Relaxed structures from a DFT study of these cases:
- (cyclopentadienyl)tris(dimethylamido)hafnium adsorbed on a full inhibitor layer of pyrrole (bound by pyrrole → C4H4N* + ½ H2; 4.0 per nm²) on bare Cu(111)
- the reaction HfCp(NMe2)3 → C11H22HfN3* + H* (by C-H scission; HfCp(NMe2)3 = (cyclopentadienyl)tris(dimethylamido)hafnium) at a full inhibitor layer of pyrrole (bound by pyrrole → C4H4N* + ½ H2; 4.0 per nm²) on bare Cu(111)
- the reaction HfCp(NMe2)3 → Hf(C5H5)(NMe2)2* + NMe2* (HfCp(NMe2)3 = (cyclopentadienyl)tris(dimethylamido)hafnium) at a full inhibitor layer of pyrrole (bound by pyrrole → C4H4N* + ½ H2; 4.0 per nm²) on bare Cu(111)
- the reaction [C4H4N]* + HfCp(NMe2)3 → NMe2* + [C4H4N]Hf(C5H5)(NMe2)2* (HfCp(NMe2)3 = (cyclopentadienyl)tris(dimethylamido)hafnium) at a full inhibitor layer of pyrrole (bound by pyrrole → C4H4N* + ½ H2; 4.0 per nm²) on bare Cu(111)
- (cyclopentadienyl)tris(dimethylamido)hafnium adsorbed on a full inhibitor layer of pyrrole (bound by pyrrole → C4H4N* + ½ H2; 4.0 per nm²), less one molecule per cell, on bare Cu(111)
- the reaction HfCp(NMe2)3 → C11H22HfN3* + H* (by C-H scission; HfCp(NMe2)3 = (cyclopentadienyl)tris(dimethylamido)hafnium) at a full inhibitor layer of pyrrole (bound by pyrrole → C4H4N* + ½ H2; 4.0 per nm²), less one molecule per cell, on bare Cu(111)
- the reaction [C4H4N]* + HfCp(NMe2)3 → NMe2* + [C4H4N]Hf(C5H5)(NMe2)2* (HfCp(NMe2)3 = (cyclopentadienyl)tris(dimethylamido)hafnium) at a full inhibitor layer of pyrrole (bound by pyrrole → C4H4N* + ½ H2; 4.0 per nm²), less one molecule per cell, on bare Cu(111)
- the reaction HfCp(NMe2)3 → Hf(C5H5)(NMe2)2* + NMe2* (HfCp(NMe2)3 = (cyclopentadienyl)tris(dimethylamido)hafnium) at a full inhibitor layer of pyrrole (bound by pyrrole → C4H4N* + ½ H2; 4.0 per nm²), less one molecule per cell, on bare Cu(111)

They can include metastable forms and reference structures, such as a clean host or a free molecule. Learned potentials proposed many of the starting structures, and made any amorphous part.

A slab (C35Cu108H47HfN9), relaxed in r2SCAN+rVV10 with the first 54 atoms held:
200
Lattice="13.0813 0 0 -6.5407 11.3288 0 0 0 30" pbc="T T F"
Cu 2.907 0 6
Cu 7.267 0 6
Cu 11.628 0 6
Cu 0.727 1.259 6
Cu 5.087 1.259 6
Cu 9.448 1.259 6
Cu -1.454 2.518 6
Cu 2.907 2.518 6
Cu 7.267 2.518 6
Cu 0.727 3.776 6
Cu 5.087 3.776 6
Cu 9.448 3.776 6
Cu -1.454 5.035 6
Cu 2.907 5.035 6
Cu 7.267 5.035 6
Cu -3.634 6.294 6
Cu 0.727 6.294 6
Cu 5.087 6.294 6
Cu -1.454 7.553 6
Cu 2.907 7.553 6
Cu 7.267 7.553 6
Cu -3.634 8.811 6
Cu 0.727 8.811 6
Cu 5.087 8.811 6
Cu -5.814 10.07 6
Cu -1.453 10.07 6
Cu 2.907 10.07 6
Cu 1.454 0 8.056
Cu 5.814 0 8.056
Cu 10.174 0 8.056
Cu -0.727 1.259 8.056
Cu 3.634 1.259 8.056
Cu 7.994 1.259 8.056
Cu 1.454 2.518 8.056
Cu 5.814 2.518 8.056
Cu 10.174 2.518 8.056
Cu -0.727 3.776 8.056
Cu 3.634 3.776 8.056
Cu 7.994 3.776 8.056
Cu -2.907 5.035 8.056
Cu 1.454 5.035 8.056
Cu 5.814 5.035 8.056
Cu -0.727 6.294 8.056
Cu 3.634 6.294 8.056
Cu 7.994 6.294 8.056
Cu -2.907 7.553 8.056
Cu 1.454 7.553 8.056
Cu 5.814 7.553 8.056
Cu -5.087 8.811 8.056
Cu -0.727 8.811 8.056
Cu 3.634 8.811 8.056
Cu -2.907 10.07 8.056
Cu 1.454 10.07 8.056
Cu 5.814 10.07 8.056
Cu 6.538 3.768 10.047
Cu 8.693 0.005 10.111
Cu 2.163 1.238 10.091
Cu 6.538 1.221 10.084
Cu 10.876 1.25 10.108
Cu -0.014 2.464 10.124
Cu 4.371 2.511 10.07
Cu 8.724 2.526 10.103
Cu 10.892 3.749 10.107
Cu 2.176 3.776 10.076
Cu 0.006 5.038 10.074
Cu 4.315 5.021 10.103
Cu -2.2 6.293 10.1
Cu 2.175 6.274 10.102
Cu 6.538 6.272 10.051
Cu 4.376 7.537 10.102
Cu 8.731 7.518 10.086
Cu -2.173 8.802 10.101
Cu 2.145 8.806 10.086
Cu 6.513 8.792 10.08
Cu 4.359 10.028 10.098
Cu -4.367 10.062 10.089
Cu -2.221 11.3 10.125
Cu 6.538 11.323 10.099
Cu 8.74 5.024 10.189
Cu 0.018 7.526 10.158
Cu -0.018 10.055 10.162
Cu 2.932 2.549 12.031
Cu 7.222 2.525 12.041
Cu 0.71 3.718 12.032
Cu -1.42 5.033 12.032
Cu 7.263 7.516 12.035
Cu 2.93 7.57 12.036
Cu 9.422 1.232 12.147
Cu 5.05 1.273 12.068
Cu 5.077 3.753 12.143
Cu 7.238 5.018 12.126
Cu 5.085 6.246 12.102
Cu -1.441 7.544 12.12
Cu -3.679 8.802 12.072
Cu 7.227 10.007 12.056
Cu 2.899 10.069 12.069
Cu 5.075 11.31 12.077
Cu 2.835 0.008 12.212
Cu 7.249 0.044 12.212
Cu -1.429 2.48 12.188
Cu 9.437 3.779 12.233
Cu 2.89 5.029 12.243
Cu 0.755 6.245 12.248
Cu 0.748 8.767 12.225
Cu 5.094 8.763 12.246
Cu -1.559 10.063 12.19
Cu 0.728 1.227 12.266
Cu -3.621 6.31 12.28
H 5.793 5.005 13.052
N 1.797 0.644 13.934
N 1.884 5.591 13.93
N 9.805 3.033 14.021
N -3.33 6.671 14.177
N 5.121 8.631 14.173
C -1.02 10.779 14.236
N 0.349 10.976 14.161
H 2.914 2.44 14.347
H -1.233 3.59 14.337
H 0.79 3.782 14.324
C 0.914 9.725 14.317
H 4.852 0.296 14.367
H 7.993 1.953 14.396
C 11.106 2.813 14.446
H 3.024 7.357 14.414
C -1.329 9.421 14.44
H -5.825 10.163 14.4
C 9.062 2.008 14.549
H -1.478 5.654 14.537
C -0.074 8.739 14.488
H 1.982 9.625 14.479
H 4.208 10.513 14.524
H 6.024 6.757 14.604
H 8.037 7.872 14.619
C 2.492 1.527 14.75
C 1.225 4.679 14.745
H 7.42 5.163 14.705
H -2.293 9.017 14.721
C 2.428 6.535 14.789
H 0.087 7.717 14.796
C -5.196 10.962 14.774
C -2.285 6.238 14.957
C -4.143 7.412 14.995
C 5.577 7.649 15.01
C 4.584 9.607 14.97
H 5.335 4.573 15.161
C 9.854 1.187 15.35
C 11.163 1.689 15.277
H 5.51 2.816 15.34
C 7.78 4.679 15.611
H 12.051 1.294 15.752
H 9.504 0.327 15.899
C 5.616 3.778 15.852
H 8.819 4.825 15.876
C 2.483 1.082 16.052
C 1.336 5.044 16.066
C 2.109 6.235 16.093
C -4.792 11.196 16.066
N 7.007 3.936 16.312
C -2.433 6.688 16.258
C -3.635 7.436 16.285
C 5.344 7.995 16.328
C 4.7 9.256 16.304
H 6.242 0.089 16.535
H 4.945 3.793 16.71
H 2.925 1.588 16.898
H 10.392 3.801 16.919
H 0.924 4.505 16.906
H -5.018 10.572 16.917
H 2.409 6.81 16.956
H -1.744 6.509 17.07
H -4.07 7.961 17.123
H 5.598 7.406 17.197
H 4.384 9.845 17.153
H 5.556 1.538 17.276
C 6.11 0.612 17.487
H 1.736 10.412 17.484
C 9.997 3.613 17.908
H 5.465 0.004 18.134
N 7.398 0.89 18.122
H 10.496 1.479 18.207
Hf 7.598 2.876 18.211
C 1.561 10.989 18.403
H 9.134 5.581 18.483
C 10.065 2.387 18.599
C 9.335 4.55 18.742
H 6.527 5.479 18.815
H 4.784 5.235 18.921
H 2.522 11.19 18.873
H 0.975 10.349 19.075
N 5.941 3.486 19.196
C 5.749 4.918 19.343
H 3.921 2.963 19.513
H 5.096 1.667 19.808
C 9.436 2.552 19.856
C 4.924 2.739 19.903
C 8.991 3.896 19.95
H 5.769 5.227 20.398
H 9.308 1.79 20.61
H 8.474 4.336 20.789
H 4.917 2.988 20.974

A slab (C24Cu108H24N6), relaxed in r2SCAN+rVV10 with the first 54 atoms held:
162
Lattice="13.0813 0 0 -6.5407 11.3288 0 0 0 25" pbc="T T F"
Cu 2.907 0 6
Cu 7.267 0 6
Cu 11.628 0 6
Cu 0.727 1.259 6
Cu 5.087 1.259 6
Cu 9.448 1.259 6
Cu -1.454 2.518 6
Cu 2.907 2.518 6
Cu 7.267 2.518 6
Cu 0.727 3.776 6
Cu 5.087 3.776 6
Cu 9.448 3.776 6
Cu -1.454 5.035 6
Cu 2.907 5.035 6
Cu 7.267 5.035 6
Cu -3.634 6.294 6
Cu 0.727 6.294 6
Cu 5.087 6.294 6
Cu -1.454 7.553 6
Cu 2.907 7.553 6
Cu 7.267 7.553 6
Cu -3.634 8.811 6
Cu 0.727 8.811 6
Cu 5.087 8.811 6
Cu -5.814 10.07 6
Cu -1.453 10.07 6
Cu 2.907 10.07 6
Cu 1.454 0 8.056
Cu 5.814 0 8.056
Cu 10.174 0 8.056
Cu -0.727 1.259 8.056
Cu 3.634 1.259 8.056
Cu 7.994 1.259 8.056
Cu 1.454 2.518 8.056
Cu 5.814 2.518 8.056
Cu 10.174 2.518 8.056
Cu -0.727 3.776 8.056
Cu 3.634 3.776 8.056
Cu 7.994 3.776 8.056
Cu -2.907 5.035 8.056
Cu 1.454 5.035 8.056
Cu 5.814 5.035 8.056
Cu -0.727 6.294 8.056
Cu 3.634 6.294 8.056
Cu 7.994 6.294 8.056
Cu -2.907 7.553 8.056
Cu 1.454 7.553 8.056
Cu 5.814 7.553 8.056
Cu -5.087 8.811 8.056
Cu -0.727 8.811 8.056
Cu 3.634 8.811 8.056
Cu -2.907 10.07 8.056
Cu 1.454 10.07 8.056
Cu 5.814 10.07 8.056
Cu 8.7 0.009 10.118
Cu 2.165 1.243 10.094
Cu 6.543 1.227 10.091
Cu 10.876 1.253 10.124
Cu -0.02 2.47 10.127
Cu 4.366 2.498 10.062
Cu 8.724 2.524 10.11
Cu 2.179 3.777 10.075
Cu 6.538 3.772 10.062
Cu 10.892 3.751 10.108
Cu 0.01 5.041 10.072
Cu 4.319 5.025 10.119
Cu 8.75 5.027 10.149
Cu -2.192 6.301 10.097
Cu 2.173 6.279 10.105
Cu 6.534 6.276 10.066
Cu 4.363 7.546 10.085
Cu 8.727 7.532 10.087
Cu -2.17 8.805 10.12
Cu 2.144 8.807 10.094
Cu 6.517 8.795 10.079
Cu 4.36 10.032 10.108
Cu -4.361 10.06 10.099
Cu -2.214 11.302 10.138
Cu 6.536 11.326 10.102
Cu 0.008 7.53 10.181
Cu -0.015 10.06 10.165
Cu 2.944 2.55 12.036
Cu 0.725 3.727 12.028
Cu -1.406 5.035 12.025
Cu 2.933 7.574 12.046
Cu 5.06 1.28 12.084
Cu 7.217 2.555 12.066
Cu 5.09 3.769 12.118
Cu 7.24 5.026 12.097
Cu 5.094 6.246 12.09
Cu 7.256 7.509 12.051
Cu -3.682 8.806 12.104
Cu 7.228 10.006 12.057
Cu 2.902 10.076 12.083
Cu 5.071 11.312 12.096
Cu 2.841 0.009 12.215
Cu 7.259 0.065 12.21
Cu 0.726 1.235 12.245
Cu 9.416 1.252 12.177
Cu -1.419 2.489 12.207
Cu 9.434 3.807 12.215
Cu 2.932 5.03 12.248
Cu 0.771 6.245 12.246
Cu -3.629 6.303 12.209
Cu -1.446 7.544 12.174
Cu 0.741 8.776 12.235
Cu 5.098 8.76 12.219
Cu -1.554 10.07 12.213
N 1.752 0.643 13.888
N 1.913 5.562 13.897
N 9.823 3.09 13.985
N -3.244 6.721 14.038
N 5.161 8.488 14.112
C -0.959 10.847 14.247
N 0.41 11.012 14.155
H 2.93 2.397 14.337
C 11.138 2.799 14.337
H 0.849 3.721 14.258
C 0.95 9.746 14.278
H 7.172 10.175 14.331
H 4.937 0.377 14.406
H 7.984 2.095 14.415
H -1.214 3.597 14.35
H -1.386 5.702 14.386
H 2.979 7.359 14.429
C -0.061 8.776 14.433
C -1.303 9.49 14.414
C 9.064 2.07 14.484
H 6.041 6.561 14.456
H 8.074 7.846 14.52
H 2.013 9.622 14.458
H 4.282 10.367 14.567
C 2.495 1.48 14.716
C 1.204 4.655 14.68
H -2.265 9.102 14.726
C -5.241 10.941 14.707
C -2.189 6.292 14.809
C 2.353 6.545 14.772
H 0.076 7.756 14.754
C -4.076 7.432 14.877
C 5.587 7.441 14.895
C 4.628 9.426 14.964
C 11.173 1.627 15.116
C 9.855 1.168 15.206
H 12.055 1.193 15.567
H 9.487 0.312 15.748
C 2.515 0.986 15.998
C 1.18 5.068 15.99
C 1.916 6.278 16.047
C -4.789 11.12 15.992
C -2.351 6.708 16.116
C -3.564 7.436 16.159
C 5.333 7.711 16.225
C 4.717 8.985 16.271
H 3.009 1.441 16.843
H 0.713 4.545 16.81
H -4.999 10.472 16.829
H -1.676 6.506 16.933
H 2.121 6.88 16.92
H -4.021 7.894 17.022
H 5.56 7.065 17.058
H 4.396 9.521 17.152

A slab (C24Cu108H24N6), relaxed in r2SCAN+rVV10 with the first 54 atoms held:
162
Lattice="13.0813 0 0 -6.5407 11.3288 0 0 0 25" pbc="T T F"
Cu 2.907 0 6
Cu 7.267 0 6
Cu 11.628 0 6
Cu 0.727 1.259 6
Cu 5.087 1.259 6
Cu 9.448 1.259 6
Cu -1.454 2.518 6
Cu 2.907 2.518 6
Cu 7.267 2.518 6
Cu 0.727 3.776 6
Cu 5.087 3.776 6
Cu 9.448 3.776 6
Cu -1.454 5.035 6
Cu 2.907 5.035 6
Cu 7.267 5.035 6
Cu -3.634 6.294 6
Cu 0.727 6.294 6
Cu 5.087 6.294 6
Cu -1.454 7.553 6
Cu 2.907 7.553 6
Cu 7.267 7.553 6
Cu -3.634 8.811 6
Cu 0.727 8.811 6
Cu 5.087 8.811 6
Cu -5.814 10.07 6
Cu -1.453 10.07 6
Cu 2.907 10.07 6
Cu 1.454 0 8.056
Cu 5.814 0 8.056
Cu 10.174 0 8.056
Cu -0.727 1.259 8.056
Cu 3.634 1.259 8.056
Cu 7.994 1.259 8.056
Cu 1.454 2.518 8.056
Cu 5.814 2.518 8.056
Cu 10.174 2.518 8.056
Cu -0.727 3.776 8.056
Cu 3.634 3.776 8.056
Cu 7.994 3.776 8.056
Cu -2.907 5.035 8.056
Cu 1.454 5.035 8.056
Cu 5.814 5.035 8.056
Cu -0.727 6.294 8.056
Cu 3.634 6.294 8.056
Cu 7.994 6.294 8.056
Cu -2.907 7.553 8.056
Cu 1.454 7.553 8.056
Cu 5.814 7.553 8.056
Cu -5.087 8.811 8.056
Cu -0.727 8.811 8.056
Cu 3.634 8.811 8.056
Cu -2.907 10.07 8.056
Cu 1.454 10.07 8.056
Cu 5.814 10.07 8.056
Cu 0.005 0 10.085
Cu 2.169 1.239 10.124
Cu 10.885 1.253 10.089
Cu -0.009 2.48 10.145
Cu 4.361 2.486 10.1
Cu 8.721 2.513 10.139
Cu 2.169 3.749 10.077
Cu 6.548 3.745 10.125
Cu 10.89 3.751 10.111
Cu -0.009 5.023 10.098
Cu 4.354 5.018 10.059
Cu 8.705 5.027 10.085
Cu -2.199 6.273 10.07
Cu 2.141 6.265 10.094
Cu 6.534 6.295 10.092
Cu 0.004 7.521 10.089
Cu 4.352 7.549 10.091
Cu 8.682 7.552 10.081
Cu -2.174 8.817 10.076
Cu 2.176 8.814 10.089
Cu 6.501 8.781 10.147
Cu -4.361 10.076 10.08
Cu -0.019 10.082 10.124
Cu 4.353 10.055 10.094
Cu 6.554 1.259 10.171
Cu -2.167 11.322 10.155
Cu 2.168 11.302 10.165
Cu 11.661 0.001 12.042
Cu -1.484 7.52 12.044
Cu 2.874 7.466 12.047
Cu 9.503 1.221 12.134
Cu 2.899 2.532 12.113
Cu 0.731 3.762 12.099
Cu 5.076 3.788 12.105
Cu 9.471 3.912 12.144
Cu -1.445 5.037 12.105
Cu 2.915 4.987 12.086
Cu 7.228 5.067 12.102
Cu -3.632 6.345 12.082
Cu 5.044 6.254 12.075
Cu -3.648 8.817 12.054
Cu 0.723 8.771 12.063
Cu 7.273 10.043 12.065
Cu 5.057 1.311 12.196
Cu 11.622 2.522 12.182
Cu 0.711 6.261 12.244
Cu 7.243 7.557 12.223
Cu 5.049 8.776 12.235
Cu -1.489 9.964 12.214
Cu 2.927 10.02 12.203
Cu -3.624 11.316 12.168
Cu 0.75 11.302 12.227
Cu 0.737 1.227 12.252
Cu 7.305 2.557 12.262
N 3.962 9.314 13.857
N 0.992 0.95 14.137
N 8.287 2.619 14.068
N 0.494 6.125 14.147
N 7.398 7.163 14.096
N 0.063 11.306 14.118
C 9.291 1.68 14.233
C 8.884 3.852 14.233
H 2.553 7.694 14.204
C 5.64 0.961 14.278
C -0.594 10.107 14.273
H 9.028 0.646 14.424
H 8.274 4.733 14.394
H -1.402 7.085 14.425
H -3.632 7.668 14.415
H -0.029 9.19 14.409
H -5.519 10.133 14.372
H 5.264 10.932 14.406
C 4.375 0.393 14.517
H 5.951 1.982 14.454
C 10.529 2.317 14.493
C 10.268 3.709 14.491
C -1.972 10.313 14.508
H 5.424 6.479 14.573
C 3.074 8.552 14.617
H 1.051 3.007 14.741
H 2.307 5.122 14.68
C 4.497 10.244 14.734
H 3.483 0.92 14.827
H 11.449 1.843 14.809
H -2.129 4.497 14.78
C 8.559 7.219 14.834
H -2.7 9.58 14.82
C -5.392 11.104 14.842
C -0.566 6.584 14.899
C 6.451 6.575 14.903
C 1.153 1.974 15.043
C 1.374 5.546 15.029
C 3.048 9.004 15.915
C 3.962 10.083 15.99
C 7.002 6.269 16.136
C 8.352 6.682 16.093
C 1.389 0.047 16.174
C -0.36 6.303 16.235
C 1.393 1.456 16.303
C 0.886 5.636 16.318
H 2.457 8.582 16.712
H 9.082 6.607 16.884
H 4.217 10.664 16.863
H 6.483 5.825 16.971
H -5.013 10.643 16.955
H -1.022 6.553 17.051
H 1.536 2.029 17.207
H 1.371 5.273 17.211

A slab (C35Cu108H47HfN9), relaxed in r2SCAN+rVV10 with the first 54 atoms held:
200
Lattice="13.0813 0 0 -6.5407 11.3288 0 0 0 30" pbc="T T F"
Cu 2.907 0 6
Cu 7.267 0 6
Cu 11.628 0 6
Cu 0.727 1.259 6
Cu 5.087 1.259 6
Cu 9.448 1.259 6
Cu -1.454 2.518 6
Cu 2.907 2.518 6
Cu 7.267 2.518 6
Cu 0.727 3.776 6
Cu 5.087 3.776 6
Cu 9.448 3.776 6
Cu -1.454 5.035 6
Cu 2.907 5.035 6
Cu 7.267 5.035 6
Cu -3.634 6.294 6
Cu 0.727 6.294 6
Cu 5.087 6.294 6
Cu -1.454 7.553 6
Cu 2.907 7.553 6
Cu 7.267 7.553 6
Cu -3.634 8.811 6
Cu 0.727 8.811 6
Cu 5.087 8.811 6
Cu -5.814 10.07 6
Cu -1.453 10.07 6
Cu 2.907 10.07 6
Cu 1.454 0 8.056
Cu 5.814 0 8.056
Cu 10.174 0 8.056
Cu -0.727 1.259 8.056
Cu 3.634 1.259 8.056
Cu 7.994 1.259 8.056
Cu 1.454 2.518 8.056
Cu 5.814 2.518 8.056
Cu 10.174 2.518 8.056
Cu -0.727 3.776 8.056
Cu 3.634 3.776 8.056
Cu 7.994 3.776 8.056
Cu -2.907 5.035 8.056
Cu 1.454 5.035 8.056
Cu 5.814 5.035 8.056
Cu -0.727 6.294 8.056
Cu 3.634 6.294 8.056
Cu 7.994 6.294 8.056
Cu -2.907 7.553 8.056
Cu 1.454 7.553 8.056
Cu 5.814 7.553 8.056
Cu -5.087 8.811 8.056
Cu -0.727 8.811 8.056
Cu 3.634 8.811 8.056
Cu -2.907 10.07 8.056
Cu 1.454 10.07 8.056
Cu 5.814 10.07 8.056
Cu 0.011 0.001 10.088
Cu 2.161 1.22 10.115
Cu 6.537 1.23 10.121
Cu 10.874 1.25 10.076
Cu 0.014 2.475 10.108
Cu 4.365 2.5 10.112
Cu 8.718 2.519 10.125
Cu 2.188 3.778 10.093
Cu 6.492 3.759 10.108
Cu 10.879 3.758 10.087
Cu -0.002 5.038 10.091
Cu 4.338 5.015 10.093
Cu 8.734 5.024 10.142
Cu -2.212 6.281 10.087
Cu 2.157 6.252 10.148
Cu 6.537 6.266 10.051
Cu 0.018 7.524 10.088
Cu 8.719 7.537 10.084
Cu 4.344 7.559 10.077
Cu -2.186 8.799 10.107
Cu 2.18 8.83 10.087
Cu 6.498 8.81 10.086
Cu -4.337 10.027 10.122
Cu -0.018 10.082 10.117
Cu 4.345 10.064 10.093
Cu -2.17 11.32 10.129
Cu 2.168 11.312 10.204
Cu 11.642 0.042 12.031
Cu -1.472 5.015 12.047
Cu 5.092 6.339 12.024
Cu -1.417 7.488 12.042
Cu 2.88 7.547 12.048
Cu 7.2 7.531 12.02
Cu 7.271 10.033 12.05
Cu -1.444 2.518 12.06
Cu 2.859 2.479 12.05
Cu 7.249 2.548 12.084
Cu 0.725 3.757 12.054
Cu 7.242 5.024 12.087
Cu 0.747 8.803 12.056
Cu -3.613 11.283 12.139
Cu 5.06 1.292 12.169
Cu 9.463 1.299 12.193
Cu 5.068 3.786 12.237
Cu 2.931 5.062 12.244
Cu 9.402 6.297 12.216
Cu -3.658 8.728 12.231
Cu 5.096 8.841 12.209
Cu -1.481 9.954 12.169
Cu 7.319 0.015 12.264
Cu 0.729 1.224 12.329
Cu 9.435 3.794 12.267
Cu 0.729 6.287 12.298
Cu 2.948 10.06 12.261
N 4.045 4.489 13.814
N -3.786 7.391 13.945
N 4.152 9.401 13.896
H 5.345 6.163 14.11
H -5.2 10.035 14.143
N 0.012 11.298 14.116
N 0.876 0.807 14.23
H 2.685 2.894 14.159
H -0.312 4.131 14.166
N 0.517 6.093 14.219
C -0.702 10.121 14.222
C 5.629 0.985 14.284
H 3.139 7.546 14.28
H 7.188 7.752 14.278
H 5.977 1.998 14.448
H 11.174 1.971 14.361
H -2.471 4.644 14.397
H -0.189 9.177 14.351
C -2.069 10.377 14.448
H 5.165 11.235 14.382
C 4.339 0.461 14.49
C 10.204 2.427 14.519
C 9.905 3.831 14.488
H -1.733 7.036 14.492
C 3.285 3.627 14.713
C 4.842 5.361 14.671
C 8.154 7.543 14.726
C 3.526 8.465 14.703
H -2.818 9.66 14.74
C 4.57 10.411 14.748
H 3.448 0.989 14.793
C -0.038 4.974 14.791
C -2.746 7.194 14.84
C -5.336 10.911 14.769
C 9.094 1.803 15.071
C 8.644 3.968 15.06
H 1.198 7.928 15.071
H 0.516 2.702 15.153
H 5.627 4.774 15.166
C 0.741 6.97 15.246
H 8.937 0.75 15.25
C 0.739 1.661 15.296
H 2.581 4.213 15.321
H 8.116 4.889 15.257
N 8.147 2.745 15.439
H 3.949 3.072 15.394
H 4.226 5.843 15.442
C 3.538 8.876 16.016
C 4.21 10.124 16.043
C -3.211 7.231 16.134
C 8.473 7.462 16.062
C -5.252 10.983 16.143
C -0.157 5.126 16.16
C 0.991 0.994 16.483
C 0.346 6.412 16.452
H 0.21 10.244 16.606
H 6.642 5.376 16.772
H -5.018 10.165 16.807
H -0.547 4.395 16.853
H 7.783 7.58 16.884
H 3.118 8.336 16.853
H 4.437 10.734 16.904
H -2.604 7.107 17.018
H 10.238 3.384 17.234
H 1.713 10.983 17.162
H -1.9 11.172 17.187
H 0.418 6.882 17.423
C 0.666 10.809 17.425
H 0.963 1.428 17.472
H 11.357 2.063 17.541
Hf 7.637 2.384 17.553
H 4.697 3.714 17.605
C 6.671 4.741 17.642
N 6.488 0.734 17.659
C 5.099 0.459 17.97
H 4.519 1.377 18.047
C 10.521 2.627 17.979
C 5.647 3.879 18.092
N 9.405 1.755 18.298
H 0.647 10.175 18.323
H 8.68 5.209 18.472
C 7.744 4.674 18.56
H 10.893 3.161 18.867
H -1.534 11.235 18.917
H 10.561 0.164 19.062
C 9.724 0.817 19.347
C 6.092 3.273 19.293
H 8.865 0.183 19.572
C 7.385 3.771 19.586
H 5.545 2.553 19.882
H 10.019 1.332 20.274
H 7.997 3.492 20.431
